Relaxed structures from a DFT study of the asymmetric 60° grain boundary (-9 3 4)/(-5 -1 20) in C11b WSi2

They can include metastable forms and reference structures, such as a clean host or a free molecule. Learned potentials proposed many of the starting structures, and made any amorphous part.

A form of the boundary (192 Si and 96 W atoms), relaxed in r2SCAN:
288
Lattice="10.1499 0 0.0096 1.0284 11.9208 -0.0049 -1.2409 -1.5789 32.5567" pbc="T T T"
W 5.589 5.96 0
Si 2.539 0.651 0.114
Si 10.665 7.239 0.226
W 7.617 1.929 0.326
Si 5.591 8.542 0.45
Si 2.542 3.203 0.551
W 10.669 9.82 0.672
Si 7.622 4.51 0.776
Si 5.591 11.094 0.895
W 2.537 5.791 0.989
Si 9.642 0.477 1.115
Si 7.62 7.066 1.22
W 4.569 1.752 1.318
Si 2.541 8.366 1.464
Si 9.652 3.029 1.55
W 7.624 9.648 1.668
Si 4.565 4.339 1.786
Si 2.55 10.922 1.891
W 9.659 5.612 1.996
Si 6.596 0.306 2.116
Si 4.574 6.898 2.223
W 1.517 1.579 2.319
Si 9.655 8.201 2.448
Si 6.603 2.858 2.54
W 4.57 9.464 2.679
Si 1.535 4.157 2.771
Si 9.658 10.749 2.888
W 6.606 5.451 2.971
Si 3.538 0.136 3.136
W 8.638 1.404 3.328
Si 1.552 6.718 3.253
Si 3.559 2.691 3.536
Si 6.594 8.021 3.452
W 1.519 9.302 3.674
Si 8.634 3.982 3.774
W 3.579 5.248 3.939
Si 6.604 10.583 3.892
Si 0.508 -0.046 4.113
Si 8.642 6.568 4.181
W 5.583 1.235 4.303
Si 3.499 7.815 4.546
Si 0.544 2.51 4.587
Si 5.587 3.825 4.739
W 8.617 9.139 4.671
Si 3.556 10.389 4.898
W 0.509 5.093 4.964
Si 7.623 -0.208 5.09
Si 5.543 6.364 5.244
W 2.55 1.054 5.291
Si 7.598 2.358 5.546
Si 0.535 7.677 5.46
Si 2.537 3.727 5.721
W 5.57 8.96 5.665
W 7.645 4.935 5.877
Si 10.665 10.228 5.961
Si 5.599 11.55 6.133
W 9.657 0.897 6.332
Si 7.621 7.466 6.376
Si 4.499 2.199 6.513
Si 9.646 3.487 6.707
W 2.517 8.762 6.714
Si 2.192 6.094 6.807
W 4.503 4.761 6.941
Si 7.549 10.089 6.938
Si 2.599 11.363 7.03
Si 9.654 6.072 7.138
W 6.589 0.823 7.256
Si 4.533 7.305 7.429
Si 6.634 3.539 7.633
W 9.543 8.643 7.624
Si 4.606 9.897 7.901
Si 9.552 11.195 8.084
Si 1.105 1.54 8.234
W 3.527 0.602 8.357
Si 8.601 1.887 8.484
W 6.618 8.308 8.527
Si 3.296 3.198 8.596
Si 0.928 3.911 8.843
Si 6.156 5.779 8.873
W 8.598 4.422 8.966
Si 5.714 2.026 9.163
Si 3.503 5.749 9.153
W 0.933 6.448 9.211
Si 8.506 6.961 9.428
Si 1.089 9.08 9.487
W 3.512 8.297 9.652
Si 8.468 9.653 9.816
W 5.937 10.252 10.09
Si 3.413 10.862 10.059
Si -0.131 -0.39 10.158
W 7.439 0.289 10.299
Si 2.415 1.529 10.531
W -0.075 2.192 10.587
Si 4.827 0.649 10.653
Si 7.579 2.868 10.747
Si 4.918 3.506 10.903
W 2.44 4.108 10.942
Si 10.074 4.798 11.043
Si 7.475 5.404 11.141
W 4.968 5.995 11.314
Si 2.447 6.699 11.355
Si 10.061 7.389 11.443
W 7.531 7.947 11.647
Si 5.016 8.555 11.667
Si 2.426 9.232 11.824
W 10.042 9.929 11.927
Si 7.504 10.526 12.084
W 1.389 -0.097 12.298
Si 9.022 0.564 12.345
Si 4.906 11.079 12.26
Si 6.501 1.194 12.549
W 3.944 1.831 12.657
Si 1.424 2.475 12.728
Si 9.041 3.13 12.845
W 6.513 3.754 12.946
Si 3.964 4.425 13.06
Si 1.425 5.061 13.169
W 9.051 5.692 13.278
Si 6.507 6.336 13.374
Si 3.962 6.976 13.496
W 1.415 7.619 13.613
Si 9.039 8.265 13.688
Si 6.498 8.886 13.846
W 3.953 9.518 13.977
Si 1.428 10.177 14.047
Si 9.043 10.838 14.172
W 5.482 -0.447 14.309
Si 2.935 0.18 14.405
Si 0.396 0.839 14.511
W 8.029 1.49 14.611
Si 5.492 2.123 14.733
Si 2.941 2.771 14.859
W 0.412 3.415 14.941
Si 8.038 4.062 15.045
Si 5.487 4.701 15.176
W 2.947 5.336 15.286
Si 0.417 5.982 15.375
Si 8.026 6.63 15.502
W 5.492 7.258 15.619
Si 2.948 7.891 15.716
Si 0.407 8.553 15.835
W 8.04 9.196 15.945
Si 5.497 9.829 16.046
Si 2.949 10.475 16.175
W 0.423 11.123 16.274
Si 6.988 -0.133 16.386
Si 4.441 0.513 16.515
W 1.897 1.145 16.616
Si 9.531 1.789 16.727
Si 6.989 2.451 16.846
W 4.445 3.083 16.942
Si 1.911 3.712 17.06
Si 9.521 4.36 17.186
W 6.991 5.005 17.276
Si 4.451 5.641 17.386
Si 1.899 6.28 17.517
W 9.526 6.927 17.62
Si 6.997 7.571 17.702
Si 4.445 8.218 17.829
W 1.909 8.852 17.95
Si 9.542 9.503 18.051
Si 7.003 10.162 18.157
W 4.456 10.789 18.252
Si 0.894 -0.496 18.39
Si 8.51 0.165 18.515
W 5.985 0.824 18.584
Si 3.44 1.456 18.715
Si 0.898 2.077 18.873
W 8.523 2.723 18.949
Si 5.976 3.366 19.066
Si 3.43 4.006 19.187
W 0.886 4.65 19.284
Si 8.513 5.281 19.392
Si 5.973 5.917 19.501
W 3.425 6.588 19.616
Si 0.896 7.212 19.717
Si 8.513 7.867 19.833
W 5.993 8.511 19.905
Si 3.436 9.147 20.012
Si 0.915 9.778 20.216
Si 5.031 -0.737 20.302
W 8.548 10.439 20.264
Si 2.434 -0.184 20.477
W -0.105 0.413 20.634
Si 7.511 1.11 20.738
Si 4.922 1.787 20.895
W 2.406 2.395 20.914
Si -0.123 2.952 21.118
Si 7.491 3.643 21.207
W 4.97 4.347 21.248
Si 2.462 4.937 21.42
Si -0.136 5.544 21.519
W 7.498 6.234 21.62
Si 5.019 6.836 21.659
Si 2.358 7.474 21.814
Si 5.111 9.693 21.909
W 10.013 8.15 21.975
Si 7.522 8.813 22.031
W 2.498 10.053 22.263
Si 10.069 10.731 22.403
Si 6.524 -0.52 22.502
W 4 0.09 22.471
Si 1.469 0.689 22.745
W 6.425 2.045 22.909
Si 8.849 1.262 23.075
Si 1.432 3.38 23.133
W 9.004 3.894 23.35
Si 6.434 4.593 23.409
Si 4.223 8.316 23.398
W 1.34 5.92 23.595
Si 3.781 4.563 23.688
Si 9.009 6.43 23.719
W 3.319 2.034 24.035
Si 6.641 7.143 23.965
Si 1.336 8.455 24.077
W 6.41 9.74 24.205
Si 8.832 8.802 24.328
Si 0.386 -0.853 24.477
Si 5.332 0.445 24.661
W 0.394 1.699 24.938
Si 3.304 6.803 24.928
Si 5.405 3.036 25.132
W 3.348 9.519 25.305
Si 0.283 4.269 25.424
Si 7.338 -1.021 25.531
Si 2.389 0.253 25.623
W 5.434 5.581 25.62
W 7.421 1.58 25.847
Si 7.745 4.248 25.754
Si 0.292 6.855 25.854
Si 5.438 8.143 26.049
Si 2.317 2.876 26.186
W 0.28 9.445 26.23
Si 4.338 -1.208 26.428
Si -0.728 0.114 26.601
W 2.292 5.407 26.684
Si 7.4 6.615 26.84
W 4.367 1.382 26.896
Si 2.339 7.984 27.015
Si 9.402 2.664 27.101
Si 4.394 3.977 27.317
W 7.388 9.288 27.27
Si 2.315 10.55 27.471
W 9.429 5.249 27.598
Si 6.382 -0.047 27.664
Si 4.35 6.517 27.823
W 1.32 1.203 27.891
Si 6.438 2.527 28.015
Si 9.394 7.832 27.975
W 4.354 9.107 28.258
Si 1.295 3.774 28.38
Si 9.429 10.388 28.449
W 6.358 5.094 28.622
Si 3.333 -0.241 28.669
Si 1.303 6.36 28.787
W 8.419 1.04 28.888
Si 6.378 7.651 29.026
Si 3.343 2.321 29.109
W 1.299 8.938 29.233
Si 8.385 3.624 29.308
Si 6.399 10.206 29.425
W 3.332 4.891 29.591
Si 0.279 -0.407 29.673
Si 8.403 6.185 29.791
W 5.367 0.878 29.882
Si 3.334 7.484 30.021
Si 0.282 2.141 30.114
W 8.42 8.763 30.242
Si 5.364 3.444 30.338
Si 3.341 10.036 30.445
W 0.278 4.73 30.565
Si 7.388 -0.58 30.67
Si 5.373 6.003 30.775
W 2.313 0.694 30.894
Si 0.286 7.313 31.011
Si 7.396 1.976 31.098
W 5.368 8.59 31.244
Si 2.317 3.275 31.341
Si 0.296 9.865 31.447
W 7.4 4.551 31.572
Si 4.346 -0.752 31.666
Si 2.316 5.832 31.785
W -0.732 0.522 31.89
Si 7.395 7.139 32.011
Si 4.346 1.8 32.112
W 2.321 8.413 32.235
Si -0.728 3.103 32.336
Si 7.398 9.691 32.447
